Relaxed point defects in Lu16O23 (P1)

Each is one defect in a periodic cell, named by the atoms that it adds and removes. Nearby atoms may have rearranged, and its site needn't be the most stable one. Unless it was free, the lattice is the bulk crystal's, which may come from another functional.

One Lu vacancy (Lu31O46, net moment 1 μB), relaxed in r2SCAN:
77
Lattice="-5.9836 4.2212 -7.3227 5.9785 -4.2309 -7.3241 5.9658 -16.928 -14.6565" pbc="T T T"
O 3.622 -13.599 -24.015
Lu 3.166 -11.378 -23.788
Lu 3.191 -14.957 -22.254
O 8.2 -16.86 -22.247
O 5.472 -14.765 -22.209
Lu 0.016 -12.686 -21.889
O 3.52 -10.638 -21.761
Lu 8.757 -15.763 -20.376
O 3.484 -13.951 -20.355
O 1.045 -11.455 -20.396
Lu 5.756 -14.044 -20.127
O 6.63 -16.175 -19.974
O 5.441 -11.881 -20.038
O 9.671 -17.777 -19.904
Lu 3.08 -11.824 -19.853
O 0.561 -8.601 -18.566
O 3.749 -10.236 -18.387
Lu 5.843 -10.529 -18.329
O 5.178 -14.621 -18.098
Lu 2.774 -8.339 -18.053
O 2.165 -6.166 -18.078
O 2.625 -12.748 -17.948
O 8.323 -13.465 -16.666
O 5.346 -11.894 -16.658
Lu -0.137 -9.234 -16.574
Lu 3.187 -11.4 -16.467
O 7.047 -16.027 -16.442
O 4.031 -7.591 -16.413
Lu 0.151 -2.895 -16.43
Lu 6.157 -13.897 -16.311
O 1.963 -9.523 -16.267
O -0.489 -7.199 -16.295
Lu 6.185 -10.687 -14.943
O -0.778 -4.147 -14.944
O 4.926 -14.905 -14.798
O 1.956 -6.511 -14.75
Lu 3.013 -8.469 -14.636
Lu -2.963 -4.241 -14.648
O 1.078 -1.97 -14.585
O 4.042 -10.45 -14.526
O 6.771 -12.743 -14.38
Lu -0.202 -6.202 -14.356
O -1.165 -1.008 -13.17
Lu 5.846 -13.959 -12.982
O 6.452 -9.71 -12.986
Lu -0.203 -2.943 -13.023
O 1.954 -9.411 -12.887
O 3.961 -7.373 -12.893
Lu 2.793 -5.506 -12.891
Lu -3.183 -1.372 -12.832
Lu 6.137 -7.567 -12.599
O 0.678 -5.082 -12.645
O -2.377 -3.504 -12.647
O 3.606 -4.327 -11.269
O 3.775 -10.825 -11.214
Lu 3.211 -8.702 -11.233
O 0.841 -2.607 -11.24
Lu 5.984 -10.579 -11.009
Lu 2.898 -2.083 -11.027
O 5.325 -8.503 -10.653
O -3.668 0.781 -9.351
O 0.567 -5.079 -9.298
Lu 2.819 -5.028 -9.308
Lu 0.173 -2.801 -9.239
O -0.723 -0.801 -9.212
O 4.957 -5.273 -8.982
O 2.486 -2.958 -8.964
Lu -2.783 -1.202 -8.952
O 2.459 -6.309 -7.576
Lu 0.006 -0.022 -7.365
O 0.515 -2.173 -7.061
Lu 2.793 -1.989 -7.068
O -2.239 -0.054 -6.996
O 2.443 -3.411 -5.379
O 0.735 -1.803 -3.757
Lu 2.783 -2.103 -3.686
Lu -0.235 0.151 -3.41
